Relaxed point defects in GaAs2Al2Se2Li (P-4m2)

Each is one defect in a periodic cell, named by the atoms that it adds and removes. Nearby atoms may have rearranged, and its site needn't be the most stable one. Unless it was free, the lattice is the bulk crystal's, which may come from another functional.

Ge in place of one As atom (Al16As15Ga8GeLi8Se16, charge +1), loosely relaxed in r2SCAN+rVV10:
64
Lattice="7.9192 7.9192 0 -7.9192 7.9192 0 0 0 11.5719" pbc="T T T"
Ga -3.958 7.937 0.024
Ga 3.979 7.937 0.026
Ga -3.924 11.892 0.026
Ga 3.953 11.883 0.033
As -3.968 5.956 1.43
As 3.964 5.955 1.432
As -3.931 9.917 1.441
As -0.007 9.899 1.406
As 3.931 9.911 1.446
As -0.011 13.952 1.41
As -0.007 5.857 1.46
Ge -0.01 1.907 1.592
Al -5.951 5.99 2.837
Al -1.966 9.905 2.845
Al 1.952 9.921 2.839
Al 2.046 2.049 2.899
Al -2.015 5.915 2.875
Al 2.001 5.945 2.871
Al 5.929 5.976 2.859
Al 5.864 9.9 2.921
Se -5.924 7.941 4.249
Se -1.964 7.918 4.221
Se 1.94 7.941 4.224
Se -1.949 11.891 4.212
Se 1.934 11.914 4.203
Se -2.038 3.974 4.301
Se 2.027 4.009 4.306
Se 5.881 7.902 4.301
Li -0.005 0.009 5.758
Li -0.008 3.964 5.763
Li -3.932 7.89 5.784
Li -0.015 7.899 5.791
Li 3.88 7.898 5.798
Li -3.897 11.876 5.786
Li -0.011 11.872 5.79
Li 3.868 11.884 5.777
Se 0.028 1.989 7.323
Se -3.928 5.913 7.339
Se 3.976 5.923 7.333
Se -3.901 9.882 7.307
Se 0.023 9.883 7.341
Se 3.942 9.899 7.307
Se 0.03 13.868 7.325
Se 0.024 5.924 7.356
Al -5.916 5.933 8.713
Al -1.958 5.93 8.727
Al 2.007 5.933 8.722
Al -5.889 9.892 8.678
Al -1.951 9.888 8.728
Al 1.99 9.887 8.732
Al 5.932 9.894 8.667
Al -1.959 13.857 8.699
As 2.032 3.935 10.141
As -5.904 7.926 10.123
As 5.924 7.93 10.114
As -1.971 11.887 10.139
As 1.996 11.881 10.149
As -1.992 3.921 10.153
As -1.981 7.903 10.159
As 2.007 7.9 10.162
Ga 0.006 0.128 11.45
Ga 0.027 3.958 11.457
Ga 0.009 7.884 11.539
Ga 0.004 11.911 11.531

Ge in place of one As atom (Al32As31Ga16GeLi16Se32, charge -1), relaxed in r2SCAN+rVV10:
128
Lattice="-15.8384 0 0 0 -15.8384 0 -7.9192 -7.9192 11.5719" pbc="T T T"
Ga -15.839 -15.778 0.045
Ga -11.899 -15.824 0.001
Ga -3.941 -15.824 0.002
Ga -15.839 -11.944 0.048
Ga -11.898 -11.897 0.001
Ga -3.941 -11.897 0.002
Ga -15.84 -7.931 0.018
Ga -11.885 -7.929 0.004
Ga -3.955 -7.929 0.003
Ga -15.84 -3.951 0.018
Ga -11.885 -3.953 0.004
Ga -3.955 -3.953 0.003
As -11.87 -13.862 1.446
As -7.917 -13.861 1.417
As -3.966 -13.862 1.448
As -15.835 -9.905 1.421
As -11.883 -9.909 1.429
As -7.917 -9.903 1.424
As -3.951 -9.908 1.429
As -15.836 -5.942 1.423
As -11.88 -5.942 1.425
As -7.916 -5.942 1.425
As -3.953 -5.942 1.424
As -15.836 -1.979 1.42
As -11.883 -1.975 1.428
As -7.917 -1.981 1.424
As -3.951 -1.976 1.429
Ge -15.838 -13.864 1.464
Al -9.891 -13.863 2.831
Al -5.945 -13.864 2.832
Al -9.902 -9.906 2.838
Al -5.933 -9.906 2.838
Al -13.862 -5.944 2.844
Al -9.9 -5.944 2.84
Al -5.933 -5.944 2.84
Al -1.972 -5.943 2.844
Al -9.902 -1.982 2.838
Al -5.932 -1.983 2.838
Al -13.88 -13.863 2.852
Al -1.957 -13.863 2.852
Al -13.869 -9.914 2.853
Al -1.964 -9.914 2.851
Al -13.869 -1.974 2.852
Al -1.964 -1.972 2.851
Se -9.889 -15.844 4.234
Se -5.948 -15.845 4.234
Se -9.889 -11.887 4.234
Se -5.947 -11.887 4.234
Se -17.819 -7.921 4.238
Se -13.855 -7.921 4.239
Se -9.898 -7.926 4.235
Se -5.937 -7.926 4.235
Se -17.818 -3.969 4.237
Se -13.855 -3.971 4.238
Se -9.898 -3.967 4.235
Se -5.937 -3.967 4.236
Se -17.849 -15.864 4.27
Se -13.828 -15.865 4.271
Se -17.849 -11.866 4.269
Se -13.827 -11.866 4.27
Li -19.793 -19.791 5.788
Li -15.836 -19.792 5.785
Li -11.879 -19.792 5.788
Li -7.917 -19.794 5.791
Li -15.837 -15.836 5.773
Li -11.858 -15.832 5.793
Li -7.918 -15.834 5.788
Li -3.977 -15.833 5.794
Li -15.837 -11.868 5.772
Li -11.858 -11.873 5.793
Li -7.917 -11.873 5.788
Li -3.977 -11.871 5.794
Li -19.794 -7.913 5.789
Li -15.837 -7.912 5.786
Li -11.878 -7.913 5.789
Li -7.917 -7.912 5.79
Se -19.801 -17.81 7.333
Se -15.845 -17.813 7.338
Se -11.89 -17.81 7.33
Se -7.926 -17.812 7.335
Se -19.811 -13.855 7.341
Se -15.846 -13.854 7.334
Se -11.88 -13.855 7.341
Se -7.926 -13.855 7.336
Se -19.801 -9.899 7.335
Se -15.845 -9.896 7.339
Se -11.889 -9.9 7.332
Se -7.926 -9.898 7.335
Se -19.802 -5.935 7.336
Se -15.845 -5.935 7.339
Se -11.887 -5.935 7.337
Se -7.925 -5.936 7.338
Al -21.78 -21.774 8.744
Al -17.824 -21.774 8.731
Al -13.86 -21.774 8.732
Al -9.903 -21.774 8.745
Al -21.777 -17.826 8.733
Al -17.823 -17.819 8.729
Al -13.861 -17.819 8.729
Al -9.909 -17.826 8.731
Al -21.785 -13.856 8.742
Al -17.822 -13.855 8.729
Al -13.864 -13.855 8.729
Al -9.9 -13.856 8.741
Al -21.778 -9.885 8.733
Al -17.822 -9.89 8.73
Al -13.862 -9.891 8.73
Al -9.909 -9.885 8.731
As -21.791 -19.789 10.144
As -17.827 -19.795 10.149
As -13.851 -19.795 10.149
As -9.889 -19.788 10.145
As -21.783 -15.84 10.148
As -17.823 -15.837 10.145
As -13.858 -15.837 10.145
As -9.898 -15.84 10.147
As -21.783 -11.871 10.148
As -17.822 -11.873 10.145
As -13.858 -11.874 10.145
As -9.898 -11.871 10.147
As -21.791 -7.923 10.143
As -17.827 -7.914 10.149
As -13.852 -7.915 10.15
As -9.889 -7.924 10.143
Ga -15.839 -19.801 11.563
Ga -15.839 -15.842 11.568
Ga -15.839 -11.878 11.569
Ga -15.839 -7.919 11.564

Ge in place of one As atom (Al32As31Ga16GeLi16Se32, atomic moments summing to 0.5 μB), relaxed in r2SCAN+rVV10:
128
Lattice="-15.8384 0 0 0 -15.8384 0 -7.9192 -7.9192 11.5719" pbc="T T T"
Ga -11.916 -15.839 0.015
Ga -0.059 -15.839 0.027
Ga -15.834 -11.903 0.021
Ga -11.909 -11.88 0.011
Ga -7.924 -11.876 0
Ga -15.84 -7.922 0.007
Ga -11.887 -7.922 0.012
Ga -7.923 -7.92 0.007
Ga -3.959 -7.926 0.008
Ga -11.889 -3.959 0.015
Ga -7.924 -3.964 0.009
Ga -3.963 -3.968 0.01
Ga -0.007 -3.972 0.009
Ga -7.929 -0.007 0.003
Ga -3.953 -0.014 0.001
Ge -15.798 -13.863 1.388
As -11.911 -13.861 1.445
As -7.91 -13.862 1.423
As -3.916 -13.868 1.424
As -15.826 -9.899 1.424
As -11.877 -9.903 1.439
As -7.911 -9.902 1.431
As -3.947 -9.908 1.434
As -15.832 -5.948 1.438
As -11.875 -5.943 1.438
As -7.913 -5.945 1.436
As -3.953 -5.949 1.436
As -15.832 -1.997 1.433
As -11.881 -1.981 1.441
As -7.915 -1.985 1.433
As -3.951 -1.99 1.436
Al -9.899 -13.866 2.848
Al -5.919 -13.869 2.846
Al -9.891 -9.906 2.846
Al -5.928 -9.906 2.845
Al -1.959 -9.912 2.843
Al -9.894 -1.988 2.848
Al -5.932 -1.992 2.846
Al -17.793 -13.912 2.913
Al -13.888 -13.848 2.943
Al -13.857 -9.906 2.858
Al -1.971 -5.958 2.853
Al -13.853 -5.947 2.855
Al -9.892 -5.948 2.852
Al -5.931 -5.949 2.852
Al -13.859 -1.983 2.863
Al -1.967 -2.011 2.851
Se -9.882 -15.845 4.241
Se -5.924 -15.847 4.239
Se -17.791 -11.895 4.249
Se -9.877 -11.892 4.241
Se -5.915 -11.894 4.239
Se -17.807 -7.939 4.246
Se -13.852 -7.925 4.248
Se -9.889 -7.932 4.246
Se -5.93 -7.934 4.246
Se -13.853 -3.974 4.249
Se -9.89 -3.969 4.246
Se -5.931 -3.97 4.246
Se -17.808 -15.894 4.284
Se -13.831 -15.866 4.289
Se -13.825 -11.852 4.303
Se -17.809 -3.987 4.251
Li -19.782 -19.783 5.792
Li -15.824 -19.788 5.798
Li -11.868 -19.78 5.79
Li -7.905 -19.784 5.793
Li -19.795 -15.819 5.807
Li -15.814 -15.835 5.815
Li -11.844 -15.823 5.805
Li -7.9 -15.817 5.793
Li -19.776 -11.863 5.797
Li -15.821 -11.856 5.814
Li -11.834 -11.867 5.809
Li -7.893 -11.868 5.792
Li -19.78 -7.908 5.79
Li -15.824 -7.905 5.796
Li -11.868 -7.908 5.789
Li -7.905 -7.903 5.791
Se -19.805 -17.803 7.332
Se -11.9 -17.803 7.333
Se -7.935 -17.801 7.334
Se -11.893 -13.85 7.348
Se -19.813 -13.841 7.346
Se -7.934 -13.845 7.349
Se -19.817 -9.889 7.345
Se -11.909 -9.896 7.333
Se -7.937 -9.892 7.338
Se -19.815 -5.932 7.338
Se -11.903 -5.931 7.333
Se -7.938 -5.93 7.34
Se -15.855 -17.821 7.358
Se -15.856 -13.85 7.353
Se -15.865 -9.881 7.359
Se -15.86 -5.933 7.35
Al -21.791 -21.769 8.737
Al -17.838 -21.77 8.74
Al -13.87 -21.773 8.735
Al -9.919 -21.768 8.731
Al -21.783 -17.802 8.721
Al -17.834 -17.812 8.743
Al -13.866 -17.813 8.739
Al -9.916 -17.811 8.724
Al -17.831 -13.85 8.745
Al -13.87 -13.854 8.742
Al -9.912 -13.855 8.743
Al -21.788 -13.847 8.742
Al -21.797 -9.889 8.737
Al -17.84 -9.889 8.749
Al -13.874 -9.895 8.74
Al -9.925 -9.905 8.718
As -21.786 -19.774 10.131
As -9.891 -19.781 10.139
As -9.92 -7.933 10.121
As -17.838 -19.794 10.162
As -13.858 -19.796 10.156
As -21.783 -15.831 10.151
As -17.828 -15.833 10.158
As -13.863 -15.835 10.156
As -9.903 -15.838 10.153
As -21.787 -11.868 10.157
As -17.83 -11.872 10.16
As -13.865 -11.875 10.156
As -9.908 -11.874 10.154
As -21.814 -7.913 10.159
As -17.843 -7.907 10.166
As -13.865 -7.914 10.156
Ga -11.859 -19.798 11.57
